Relaxed structures from a DFT study of Hf(NEt2)4 adsorbed on 4H-SiC(0001), with one OH on each top Si atom

They can include metastable forms and reference structures, such as a clean host or a free molecule. Learned potentials proposed many of the starting structures, and made any amorphous part.

A slab (C104H84HfN4O22Si88), relaxed in r2SCAN+rVV10 with the first 66 atoms held:
303
Lattice="14.0911 0 0 -4.026 12.7843 0 0 0 35" pbc="T T F"
H 0 0 5
H 3.02 0.581 5
H 6.039 1.162 5
H 9.059 1.743 5
H 12.078 2.324 5
H 1.007 2.905 5
H 4.026 3.486 5
H 7.046 4.067 5
H 10.065 4.649 5
H -1.006 5.23 5
H 2.013 5.811 5
H 5.033 6.392 5
H 8.052 6.973 5
H 11.072 7.554 5
H 0 8.135 5
H 3.02 8.716 5
H 6.039 9.297 5
H 9.059 9.879 5
H -2.013 10.46 5
H 1.007 11.041 5
H 4.026 11.622 5
H 7.046 12.203 5
C 0 0 6.098
C 3.019 0.581 6.098
C 6.039 1.162 6.098
C 9.059 1.743 6.098
C 12.078 2.324 6.098
C 1.006 2.906 6.098
C 4.026 3.487 6.098
C 7.045 4.068 6.098
C 10.065 4.649 6.098
C -1.006 5.23 6.098
C 2.013 5.811 6.098
C 5.032 6.392 6.098
C 8.052 6.973 6.098
C 11.072 7.554 6.098
C 0 8.136 6.098
C 3.019 8.717 6.098
C 6.039 9.298 6.098
C 9.059 9.879 6.098
C -2.013 10.46 6.098
C 1.006 11.041 6.098
C 4.026 11.622 6.098
C 7.045 12.203 6.098
Si 9.394 0 6.729
Si 12.414 0.581 6.729
Si 1.342 1.162 6.729
Si 4.362 1.743 6.729
Si 7.381 2.324 6.729
Si 10.4 2.906 6.729
Si -0.671 3.487 6.729
Si 2.349 4.068 6.729
Si 5.368 4.649 6.729
Si 8.387 5.23 6.729
Si 11.407 5.811 6.729
Si 0.336 6.392 6.729
Si 3.355 6.973 6.729
Si 6.375 7.554 6.729
Si 9.394 8.136 6.729
Si -1.677 8.717 6.729
Si 1.342 9.298 6.729
Si 4.362 9.879 6.729
Si 7.381 10.46 6.729
Si 10.4 11.041 6.729
Si -0.671 11.622 6.729
Si 2.349 12.203 6.729
C 9.394 -0.001 8.617
C 12.412 0.582 8.617
C 1.342 1.161 8.617
C 4.361 1.744 8.617
C 7.381 2.323 8.617
C 10.399 2.906 8.617
C -0.671 3.486 8.617
C 2.348 4.069 8.617
C 5.368 4.648 8.617
C 8.386 5.231 8.617
C 11.407 5.81 8.617
C 0.335 6.393 8.617
C 3.355 6.973 8.617
C 6.374 7.555 8.617
C 9.395 8.135 8.617
C -1.678 8.717 8.617
C 1.342 9.297 8.617
C 4.361 9.88 8.617
C 7.381 10.459 8.617
C 10.4 11.042 8.617
C -0.671 11.621 8.617
C 2.348 12.204 8.617
Si 14.089 0.001 9.245
Si 3.02 0.58 9.245
Si 6.037 1.163 9.245
Si 9.059 1.742 9.245
Si 12.077 2.325 9.245
Si 1.007 2.904 9.245
Si 4.024 3.487 9.245
Si 7.046 4.066 9.245
Si 10.063 4.65 9.245
Si -1.006 5.229 9.246
Si 2.011 5.812 9.246
Si 5.033 6.391 9.245
Si 8.051 6.974 9.245
Si 11.072 7.553 9.246
Si -0.001 8.136 9.246
Si 3.02 8.715 9.246
Si 6.038 9.299 9.245
Si 9.059 9.878 9.246
Si -2.014 10.46 9.245
Si 1.007 11.04 9.246
Si 4.024 11.623 9.246
Si 7.046 12.202 9.246
C 14.088 0.003 11.128
C 3.022 0.577 11.128
C 6.036 1.165 11.128
C 9.061 1.74 11.129
C 12.075 2.327 11.129
C 1.009 2.902 11.129
C 4.023 3.489 11.128
C 7.048 4.064 11.127
C 10.062 4.652 11.129
C -1.004 5.226 11.129
C 2.01 5.814 11.129
C 5.035 6.388 11.128
C 8.05 6.976 11.128
C 11.075 7.551 11.129
C -0.002 8.138 11.13
C 3.022 8.713 11.129
C 6.036 9.301 11.129
C 9.061 9.875 11.129
C -2.016 10.462 11.128
C 1.009 11.037 11.129
C 4.023 11.625 11.129
C 7.048 12.199 11.129
Si 7.712 0.585 11.763
Si 10.74 1.157 11.764
Si -0.34 1.747 11.764
Si 2.687 2.319 11.763
Si 5.699 2.91 11.764
Si 8.726 3.481 11.763
Si 11.739 4.071 11.764
Si 0.675 4.643 11.764
Si 3.686 5.233 11.763
Si 6.714 5.805 11.762
Si 9.725 6.396 11.764
Si -1.338 6.968 11.765
Si 1.673 7.558 11.765
Si 4.7 8.131 11.763
Si 7.712 8.721 11.764
Si 10.739 9.292 11.764
Si -0.34 9.883 11.765
Si 2.688 10.455 11.765
Si 5.699 11.045 11.765
Si 8.726 11.617 11.764
Si -2.354 12.206 11.762
Si 0.674 12.779 11.764
C 7.701 0.589 13.654
C 10.742 1.146 13.655
C -0.35 1.751 13.657
C 2.69 2.307 13.654
C 5.689 2.914 13.655
C 8.729 3.47 13.655
C 11.728 4.075 13.655
C 0.677 4.632 13.656
C 3.675 5.237 13.654
C 6.717 5.794 13.653
C 9.714 6.4 13.656
C -1.336 6.957 13.656
C 1.663 7.562 13.658
C 4.703 8.119 13.654
C 7.701 8.725 13.655
C 10.742 9.281 13.656
C -0.35 9.887 13.658
C 2.69 10.444 13.658
C 5.688 11.05 13.657
C 8.728 11.605 13.657
C -2.365 12.209 13.651
C 0.677 12.769 13.656
Si 14.069 0.005 14.264
Si 3.02 0.556 14.26
Si 6.017 1.17 14.266
Si 9.061 1.72 14.261
Si 12.056 2.33 14.266
Si 1.01 2.882 14.266
Si 4.005 3.491 14.262
Si 7.049 4.045 14.267
Si 10.044 4.654 14.262
Si -1.003 5.207 14.265
Si 1.992 5.816 14.265
Si 5.037 6.369 14.258
Si 8.029 6.979 14.263
Si 11.075 7.532 14.265
Si -0.021 8.142 14.266
Si 3.023 8.694 14.266
Si 6.017 9.304 14.264
Si 9.061 9.855 14.265
Si -2.036 10.466 14.265
Si 1.009 11.02 14.267
Si 4.004 11.63 14.267
Si 7.048 12.181 14.266
O 2.973 0.419 15.905
O 5.889 1.156 15.912
O 9.026 1.592 15.907
O 11.928 2.319 15.914
O 0.985 2.762 15.916
O 3.875 3.47 15.91
O 7.019 3.922 15.915
O 9.918 4.641 15.91
O -1.032 5.083 15.915
O 1.86 5.806 15.915
O 5.003 6.241 15.903
O 7.897 6.976 15.912
O 11.048 7.409 15.914
O -0.147 8.132 15.916
O 3 8.574 15.916
O 5.888 9.293 15.913
O 9.029 9.728 15.914
O -2.163 10.457 15.914
O 0.984 10.9 15.917
O 3.877 11.623 15.917
O 7.02 12.059 15.915
O 9.917 12.778 15.913
H 3.802 0.667 16.343
H 0.223 0.79 16.325
H 9.865 1.834 16.331
H 6.236 1.954 16.343
H 1.832 3.005 16.322
H 12.29 3.119 16.327
H 7.865 4.153 16.332
H 4.255 4.252 16.34
H -0.188 5.329 16.324
H 10.283 5.437 16.327
H 5.835 6.491 16.334
H 2.216 6.609 16.327
H -2.199 7.652 16.326
H 8.234 7.792 16.316
H 3.844 8.834 16.319
H 0.211 8.934 16.326
H 9.872 9.972 16.329
H 6.251 10.091 16.327
H 1.832 11.142 16.323
H -1.807 11.264 16.32
H 7.864 12.308 16.325
H 4.229 12.431 16.324
H 4.041 1.912 18.04
H 3.832 5.657 17.953
H 9.51 7.092 18.107
H 6.737 0.633 18.324
H 7.812 5.322 18.321
H 6.331 7.339 18.346
H 4.603 7.702 18.281
H 4.508 0.243 18.402
H 8.585 2.333 18.45
H 9.429 4.655 18.509
H 3.785 4.024 18.584
H 9.134 0.684 18.778
C 4.056 1.146 18.819
C 3.795 5.076 18.885
C 5.469 7.648 18.943
H 1.637 5.125 18.974
C 8.679 5.3 18.997
H 3.025 0.905 19.091
C 9.249 6.713 19.099
C 8.511 1.5 19.152
C 7.071 1.042 19.29
H 5.663 8.654 19.322
C 2.487 5.39 19.607
H 8.527 7.395 19.556
N 6.192 2.105 19.734
N 4.993 5.292 19.677
H 10.158 6.728 19.702
H 2.4 6.452 19.847
H 7.021 0.201 20.005
C 4.842 1.638 20.03
H 8.918 1.832 20.11
C 5.229 6.672 20.091
N 8.263 4.699 20.255
H 4.275 2.465 20.497
Hf 6.357 4.006 20.474
H 2.415 4.825 20.54
H 10.299 4.481 20.704
H 6.114 6.682 20.749
H 4.403 7.044 20.715
H 4.87 0.84 20.791
C 9.334 4.528 21.229
H 9.225 3.556 21.727
H 9.52 6.596 21.89
C 9.378 5.602 22.313
H 7.369 2.349 22.515
N 5.998 3.905 22.476
H 4.509 5.339 22.546
H 8.435 5.601 22.864
H 10.189 5.406 23.021
C 6.733 2.896 23.226
C 5.04 4.685 23.245
H 5.148 1.42 23.269
H 4.27 4.033 23.685
H 7.426 3.36 23.945
H 6.386 6.236 23.931
C 5.86 1.88 23.958
C 5.66 5.536 24.349
H 6.478 1.093 24.395
H 5.295 2.343 24.769
H 4.888 6.11 24.866
H 6.171 4.924 25.094

A slab (C104H84HfN4O22Si88), relaxed in r2SCAN+rVV10 with the first 66 atoms held:
303
Lattice="14.0911 0 0 -4.026 12.7843 0 0 0 35" pbc="T T F"
H 0 0 5
H 3.02 0.581 5
H 6.039 1.162 5
H 9.059 1.743 5
H 12.078 2.324 5
H 1.007 2.905 5
H 4.026 3.486 5
H 7.046 4.067 5
H 10.065 4.649 5
H -1.006 5.23 5
H 2.013 5.811 5
H 5.033 6.392 5
H 8.052 6.973 5
H 11.072 7.554 5
H 0 8.135 5
H 3.02 8.716 5
H 6.039 9.297 5
H 9.059 9.879 5
H -2.013 10.46 5
H 1.007 11.041 5
H 4.026 11.622 5
H 7.046 12.203 5
C 0 0 6.098
C 3.019 0.581 6.098
C 6.039 1.162 6.098
C 9.059 1.743 6.098
C 12.078 2.324 6.098
C 1.006 2.906 6.098
C 4.026 3.487 6.098
C 7.045 4.068 6.098
C 10.065 4.649 6.098
C -1.006 5.23 6.098
C 2.013 5.811 6.098
C 5.032 6.392 6.098
C 8.052 6.973 6.098
C 11.072 7.554 6.098
C 0 8.136 6.098
C 3.019 8.717 6.098
C 6.039 9.298 6.098
C 9.059 9.879 6.098
C -2.013 10.46 6.098
C 1.006 11.041 6.098
C 4.026 11.622 6.098
C 7.045 12.203 6.098
Si 9.394 0 6.729
Si 12.414 0.581 6.729
Si 1.342 1.162 6.729
Si 4.362 1.743 6.729
Si 7.381 2.324 6.729
Si 10.4 2.906 6.729
Si -0.671 3.487 6.729
Si 2.349 4.068 6.729
Si 5.368 4.649 6.729
Si 8.387 5.23 6.729
Si 11.407 5.811 6.729
Si 0.336 6.392 6.729
Si 3.355 6.973 6.729
Si 6.375 7.554 6.729
Si 9.394 8.136 6.729
Si -1.677 8.717 6.729
Si 1.342 9.298 6.729
Si 4.362 9.879 6.729
Si 7.381 10.46 6.729
Si 10.4 11.041 6.729
Si -0.671 11.622 6.729
Si 2.349 12.203 6.729
C 9.395 -0.001 8.617
C 12.413 0.582 8.617
C 1.343 1.161 8.617
C 4.361 1.744 8.617
C 7.381 2.324 8.617
C 10.4 2.906 8.617
C -0.67 3.486 8.617
C 2.348 4.069 8.617
C 5.369 4.648 8.617
C 8.386 5.231 8.617
C 11.408 5.81 8.617
C 0.335 6.393 8.617
C 3.356 6.973 8.617
C 6.374 7.555 8.617
C 9.395 8.135 8.617
C -1.678 8.718 8.617
C 1.342 9.297 8.617
C 4.361 9.88 8.617
C 7.382 10.459 8.617
C 10.4 11.042 8.617
C -0.67 11.621 8.617
C 2.348 12.204 8.617
Si -0.001 0.001 9.245
Si 3.02 0.58 9.246
Si 6.038 1.163 9.246
Si 9.059 1.742 9.245
Si 12.077 2.325 9.245
Si 1.007 2.904 9.245
Si 4.025 3.487 9.245
Si 7.046 4.066 9.246
Si 10.064 4.65 9.245
Si -1.006 5.229 9.245
Si 2.012 5.812 9.245
Si 5.033 6.391 9.245
Si 8.051 6.974 9.245
Si 11.072 7.553 9.245
Si -0.001 8.136 9.245
Si 3.02 8.716 9.245
Si 6.038 9.299 9.245
Si 9.059 9.878 9.245
Si -2.014 10.461 9.246
Si 1.008 11.04 9.246
Si 4.025 11.623 9.246
Si 7.046 12.202 9.245
C -0.002 0.003 11.129
C 3.023 0.577 11.129
C 6.037 1.165 11.129
C 9.061 1.74 11.128
C 12.076 2.327 11.127
C 1.01 2.901 11.128
C 4.024 3.489 11.129
C 7.048 4.064 11.129
C 10.063 4.651 11.128
C -1.004 5.227 11.127
C 2.01 5.814 11.128
C 5.036 6.388 11.128
C 8.05 6.976 11.128
C 11.075 7.551 11.128
C -0.003 8.138 11.128
C 3.022 8.713 11.128
C 6.036 9.3 11.128
C 9.062 9.875 11.128
C -2.015 10.463 11.129
C 1.01 11.037 11.13
C 4.024 11.625 11.13
C 7.049 12.2 11.129
Si 7.713 0.585 11.765
Si 10.74 1.158 11.762
Si -0.339 1.747 11.764
Si 2.688 2.319 11.764
Si 5.699 2.909 11.765
Si 8.727 3.482 11.764
Si 11.739 4.071 11.762
Si 0.674 4.643 11.762
Si 3.686 5.233 11.763
Si 6.714 5.806 11.765
Si 9.726 6.396 11.763
Si -1.338 6.968 11.764
Si 1.673 7.559 11.763
Si 4.7 8.13 11.762
Si 7.712 8.72 11.762
Si 10.74 9.292 11.764
Si -0.339 9.882 11.764
Si 2.689 10.454 11.767
Si 5.701 11.044 11.765
Si 8.727 11.617 11.763
Si -2.352 12.207 11.765
Si 0.675 12.779 11.765
C 7.703 0.59 13.656
C 10.742 1.147 13.653
C -0.35 1.75 13.656
C 2.691 2.308 13.656
C 5.689 2.913 13.657
C 8.73 3.471 13.656
C 11.729 4.075 13.653
C 0.676 4.631 13.652
C 3.675 5.237 13.654
C 6.716 5.795 13.658
C 9.716 6.4 13.653
C -1.336 6.957 13.656
C 1.663 7.563 13.653
C 4.702 8.118 13.652
C 7.702 8.724 13.652
C 10.742 9.281 13.656
C -0.35 9.886 13.656
C 2.692 10.443 13.66
C 5.691 11.047 13.657
C 8.73 11.606 13.655
C -2.363 12.211 13.657
C 0.678 12.768 13.657
Si 14.07 0.005 14.266
Si 3.023 0.558 14.266
Si 6.018 1.168 14.266
Si 9.063 1.722 14.265
Si 12.057 2.33 14.263
Si 1.01 2.883 14.264
Si 4.004 3.493 14.267
Si 7.049 4.045 14.266
Si 10.046 4.655 14.261
Si -1.003 5.207 14.263
Si 1.99 5.817 14.26
Si 5.034 6.37 14.262
Si 8.033 6.98 14.262
Si 11.075 7.532 14.265
Si -0.02 8.141 14.265
Si 3.024 8.692 14.268
Si 6.017 9.3 14.263
Si 9.061 9.856 14.261
Si -2.034 10.465 14.266
Si 1.01 11.018 14.265
Si 4.009 11.629 14.265
Si 7.05 12.183 14.263
O 2.994 0.435 15.915
O 5.891 1.156 15.915
O 9.037 1.602 15.915
O 11.93 2.32 15.912
O 0.982 2.76 15.914
O 3.875 3.482 15.916
O 7.016 3.916 15.915
O 9.932 4.646 15.91
O -1.032 5.083 15.912
O 1.851 5.797 15.906
O 4.991 6.243 15.91
O 7.916 6.977 15.911
O 11.045 7.409 15.915
O -0.147 8.132 15.915
O 2.984 8.558 15.914
O 5.879 9.258 15.908
O 9.027 9.731 15.91
O -2.164 10.452 15.915
O 0.969 10.893 15.913
O 3.896 11.627 15.914
O 7.025 12.078 15.91
O 9.917 12.781 15.915
H 3.837 0.683 16.326
H 0.218 0.797 16.324
H 9.882 1.849 16.321
H 6.253 1.958 16.326
H 1.826 3.009 16.323
H 12.292 3.121 16.323
H 7.856 4.156 16.337
H 4.231 4.285 16.329
H -0.187 5.331 16.32
H 10.318 5.44 16.315
H 5.819 6.503 16.344
H 2.228 6.581 16.335
H -2.204 7.659 16.326
H 8.273 7.786 16.312
H 0.216 8.935 16.32
H 9.874 9.957 16.325
H 1.801 11.14 16.345
H -1.798 11.25 16.327
H 7.869 12.331 16.317
H 4.256 12.434 16.317
H 3.821 8.77 16.354
H 6.251 10.029 16.363
H 8.669 5.406 18.038
H 7.23 10.515 18.015
H 3.247 10.541 18.077
H 2.014 7.815 18.237
H 6.19 5.203 18.287
H 3.71 5.961 18.26
H 6.758 6.87 18.304
H 1.597 10.025 18.442
H 5.516 10.546 18.407
H 2.071 5.386 18.604
H 8.867 8.327 18.574
H 9.273 10.042 18.715
C 6.517 10.6 18.849
H 6.516 12.76 18.766
C 6.754 5.938 18.888
C 2.499 10.468 18.869
C 8.194 5.449 19.02
C 2.889 6.003 18.981
C 2.427 7.435 19.184
H 2.246 11.477 19.204
C 9.112 9.123 19.282
H 8.236 4.45 19.459
C 6.697 11.969 19.498
H 8.776 6.123 19.653
N 3.489 8.296 19.661
H 10.052 8.868 19.774
N 6.664 9.476 19.753
H 3.246 5.567 19.916
H 1.588 7.45 19.903
H 7.708 12.103 19.887
C 3.02 9.627 20.03
N 6.063 6.197 20.141
C 7.999 9.296 20.314
H 5.997 12.097 20.328
H 5.921 4.121 20.384
Hf 5.36 8.083 20.466
H 3.852 10.177 20.507
H 2.235 9.557 20.803
C 5.902 5.033 21
H 7.976 8.399 20.956
H 8.266 10.125 20.988
H 4.906 5.053 21.462
H 7.948 4.86 21.73
C 6.933 4.929 22.121
H 3.68 6.884 22.322
N 5.181 8.308 22.481
H 6.742 4.052 22.746
H 6.562 9.824 22.747
H 6.875 5.818 22.752
C 4.166 7.476 23.113
H 2.623 8.991 23.214
C 5.901 9.208 23.366
H 4.621 6.736 23.79
C 3.082 8.243 23.863
H 5.21 9.912 23.853
H 7.466 7.841 23.977
H 2.304 7.559 24.209
C 6.733 8.507 24.436
H 3.483 8.754 24.74
H 7.267 9.239 25.045
H 6.11 7.912 25.106

A slab (C104H84HfN4O22Si88), relaxed in r2SCAN+rVV10 with the first 66 atoms held:
303
Lattice="14.0911 0 0 -4.026 12.7843 0 0 0 35" pbc="T T F"
H 0 0 5
H 3.02 0.581 5
H 6.039 1.162 5
H 9.059 1.743 5
H 12.078 2.324 5
H 1.007 2.905 5
H 4.026 3.486 5
H 7.046 4.067 5
H 10.065 4.649 5
H -1.006 5.23 5
H 2.013 5.811 5
H 5.033 6.392 5
H 8.052 6.973 5
H 11.072 7.554 5
H 0 8.135 5
H 3.02 8.716 5
H 6.039 9.297 5
H 9.059 9.879 5
H -2.013 10.46 5
H 1.007 11.041 5
H 4.026 11.622 5
H 7.046 12.203 5
C 0 0 6.098
C 3.019 0.581 6.098
C 6.039 1.162 6.098
C 9.059 1.743 6.098
C 12.078 2.324 6.098
C 1.006 2.906 6.098
C 4.026 3.487 6.098
C 7.045 4.068 6.098
C 10.065 4.649 6.098
C -1.006 5.23 6.098
C 2.013 5.811 6.098
C 5.032 6.392 6.098
C 8.052 6.973 6.098
C 11.072 7.554 6.098
C 0 8.136 6.098
C 3.019 8.717 6.098
C 6.039 9.298 6.098
C 9.059 9.879 6.098
C -2.013 10.46 6.098
C 1.006 11.041 6.098
C 4.026 11.622 6.098
C 7.045 12.203 6.098
Si 9.394 0 6.729
Si 12.414 0.581 6.729
Si 1.342 1.162 6.729
Si 4.362 1.743 6.729
Si 7.381 2.324 6.729
Si 10.4 2.906 6.729
Si -0.671 3.487 6.729
Si 2.349 4.068 6.729
Si 5.368 4.649 6.729
Si 8.387 5.23 6.729
Si 11.407 5.811 6.729
Si 0.336 6.392 6.729
Si 3.355 6.973 6.729
Si 6.375 7.554 6.729
Si 9.394 8.136 6.729
Si -1.677 8.717 6.729
Si 1.342 9.298 6.729
Si 4.362 9.879 6.729
Si 7.381 10.46 6.729
Si 10.4 11.041 6.729
Si -0.671 11.622 6.729
Si 2.349 12.203 6.729
C 9.395 -0.001 8.617
C 12.413 0.582 8.617
C 1.343 1.161 8.617
C 4.361 1.744 8.617
C 7.382 2.324 8.617
C 10.4 2.906 8.617
C -0.67 3.486 8.617
C 2.348 4.068 8.617
C 5.369 4.648 8.617
C 8.386 5.231 8.617
C 11.408 5.81 8.617
C 0.335 6.393 8.617
C 3.356 6.972 8.617
C 6.374 7.555 8.617
C 9.394 8.135 8.617
C -1.678 8.718 8.617
C 1.342 9.297 8.617
C 4.361 9.88 8.617
C 7.382 10.459 8.617
C 10.4 11.042 8.617
C -0.67 11.621 8.617
C 2.348 12.204 8.617
Si -0.001 0.001 9.246
Si 3.02 0.58 9.246
Si 6.038 1.163 9.245
Si 9.059 1.742 9.245
Si 12.077 2.325 9.245
Si 1.007 2.904 9.246
Si 4.025 3.487 9.246
Si 7.046 4.066 9.245
Si 10.063 4.65 9.245
Si -1.006 5.229 9.245
Si 2.012 5.812 9.245
Si 5.033 6.391 9.245
Si 8.051 6.974 9.245
Si 11.072 7.553 9.245
Si -0.002 8.137 9.245
Si 3.02 8.715 9.245
Si 6.038 9.299 9.245
Si 9.059 9.878 9.246
Si -2.014 10.461 9.246
Si 1.007 11.04 9.246
Si 4.025 11.623 9.245
Si 7.046 12.202 9.245
C -0.002 0.003 11.129
C 3.023 0.577 11.129
C 6.037 1.165 11.128
C 9.062 1.74 11.128
C 12.076 2.327 11.128
C 1.01 2.902 11.129
C 4.023 3.489 11.129
C 7.048 4.064 11.128
C 10.062 4.652 11.128
C -1.004 5.226 11.128
C 2.011 5.813 11.128
C 5.035 6.388 11.129
C 8.05 6.976 11.128
C 11.074 7.551 11.128
C -0.003 8.139 11.129
C 3.022 8.713 11.127
C 6.037 9.3 11.128
C 9.062 9.875 11.129
C -2.015 10.463 11.13
C 1.01 11.037 11.13
C 4.024 11.625 11.128
C 7.049 12.2 11.128
Si 7.712 0.586 11.763
Si 10.74 1.157 11.764
Si -0.339 1.747 11.765
Si 2.688 2.319 11.765
Si 5.699 2.909 11.764
Si 8.727 3.481 11.763
Si 11.738 4.071 11.763
Si 0.675 4.643 11.764
Si 3.686 5.234 11.764
Si 6.714 5.806 11.763
Si 9.725 6.396 11.764
Si -1.339 6.968 11.763
Si 1.673 7.557 11.762
Si 4.7 8.131 11.763
Si 7.713 8.72 11.763
Si 10.74 9.292 11.765
Si -0.339 9.883 11.766
Si 2.689 10.454 11.764
Si 5.7 11.046 11.762
Si 8.727 11.617 11.764
Si -2.352 12.207 11.765
Si 0.675 12.78 11.764
C 7.702 0.59 13.654
C 10.742 1.145 13.656
C -0.35 1.751 13.656
C 2.69 2.308 13.656
C 5.689 2.914 13.656
C 8.73 3.47 13.655
C 11.727 4.075 13.653
C 0.677 4.632 13.656
C 3.676 5.238 13.656
C 6.717 5.795 13.654
C 9.714 6.4 13.656
C -1.337 6.957 13.653
C 1.662 7.561 13.651
C 4.702 8.12 13.654
C 7.702 8.724 13.654
C 10.742 9.281 13.656
C -0.348 9.886 13.661
C 2.692 10.442 13.656
C 5.69 11.05 13.653
C 8.73 11.606 13.656
C -2.362 12.211 13.658
C 0.678 12.769 13.655
Si 14.07 0.006 14.266
Si 3.024 0.558 14.267
Si 6.018 1.169 14.265
Si 9.062 1.721 14.264
Si 12.057 2.33 14.264
Si 1.01 2.883 14.267
Si 4.005 3.493 14.264
Si 7.049 4.045 14.263
Si 10.044 4.655 14.264
Si -1.005 5.207 14.261
Si 1.991 5.817 14.266
Si 5.037 6.371 14.262
Si 8.03 6.979 14.265
Si 11.075 7.531 14.265
Si -0.02 8.138 14.262
Si 3.021 8.691 14.264
Si 6.017 9.304 14.26
Si 9.061 9.855 14.265
Si -2.034 10.465 14.267
Si 1.013 11.02 14.265
Si 4.006 11.629 14.261
Si 7.049 12.18 14.265
O 2.997 0.434 15.915
O 5.894 1.16 15.915
O 9.033 1.595 15.913
O 11.929 2.322 15.913
O 0.978 2.761 15.916
O 3.877 3.478 15.912
O 7.024 3.922 15.912
O 9.915 4.644 15.913
O -1.05 5.078 15.908
O 1.867 5.804 15.914
O 5.017 6.257 15.911
O 7.898 6.968 15.915
O 11.047 7.407 15.914
O -0.155 8.095 15.908
O 2.968 8.547 15.91
O 5.892 9.297 15.907
O 9.031 9.731 15.914
O -2.166 10.448 15.914
O 1.001 10.913 15.914
O 3.88 11.627 15.91
O 7.02 12.055 15.914
O 9.914 12.78 15.915
H 3.84 0.682 16.326
H 0.215 0.794 16.327
H 9.876 1.843 16.324
H 6.253 1.963 16.324
H 1.818 3.013 16.33
H 12.293 3.125 16.319
H 7.87 4.166 16.322
H 4.221 4.282 16.331
H -0.22 5.329 16.343
H 10.283 5.442 16.324
H 5.866 6.501 16.313
H 2.206 6.615 16.328
H -2.194 7.641 16.32
H 8.255 7.769 16.33
H 9.874 9.976 16.326
H 6.272 10.091 16.315
H -1.782 11.231 16.339
H 1.847 11.176 16.311
H 7.864 12.303 16.324
H 4.25 12.427 16.317
H 0.251 8.842 16.37
H 3.787 8.802 16.36
H 4.153 10.077 18.022
H 5.689 4.697 18.05
H -0.891 7.067 18.155
H 0.22 10.011 18.165
H 0.831 5.249 18.338
H 3.772 6.219 18.272
H -1.385 9.29 18.331
H 3.216 4.555 18.358
H 2.441 9.953 18.351
H 5.796 7.854 18.475
H -0.819 4.662 18.614
H 6.237 9.55 18.681
C 3.415 10.066 18.836
C 3.792 5.322 18.906
C -0.58 9.789 18.874
H 3.257 12.226 18.857
C 5.238 4.848 19.035
C -0.03 5.306 19.01
C -0.532 6.732 19.14
C 6.06 8.615 19.214
H -0.972 10.741 19.241
H 5.295 3.897 19.569
H 5.838 5.581 19.58
C 3.47 11.412 19.555
N 0.475 7.636 19.656
H 6.999 8.326 19.692
N 3.611 8.917 19.7
H -1.413 6.747 19.805
H 0.284 4.906 19.976
C -0.071 8.937 20.032
H 4.454 11.598 19.99
N 3.122 5.63 20.16
C 4.953 8.766 20.254
H 2.733 11.447 20.361
H 3.024 3.564 20.498
Hf 2.358 7.499 20.45
H 0.709 9.51 20.564
H -0.888 8.806 20.763
H 4.952 7.868 20.895
H 5.207 9.599 20.928
C 2.993 4.501 21.072
H 2.001 4.521 21.544
H 5.049 4.411 21.789
C 4.035 4.468 22.187
H 0.716 6.316 22.367
N 2.192 7.771 22.461
H 3.536 9.33 22.663
H 3.874 3.61 22.846
H 3.959 5.378 22.785
C 1.2 6.94 23.132
H -0.367 8.433 23.209
C 2.896 8.72 23.308
H 1.678 6.231 23.826
H 2.191 9.422 23.778
C 0.112 7.711 23.874
H 4.503 7.418 23.953
H -0.651 7.025 24.247
C 3.754 8.077 24.395
H 0.514 8.253 24.731
H 4.27 8.844 24.977
H 3.152 7.487 25.088
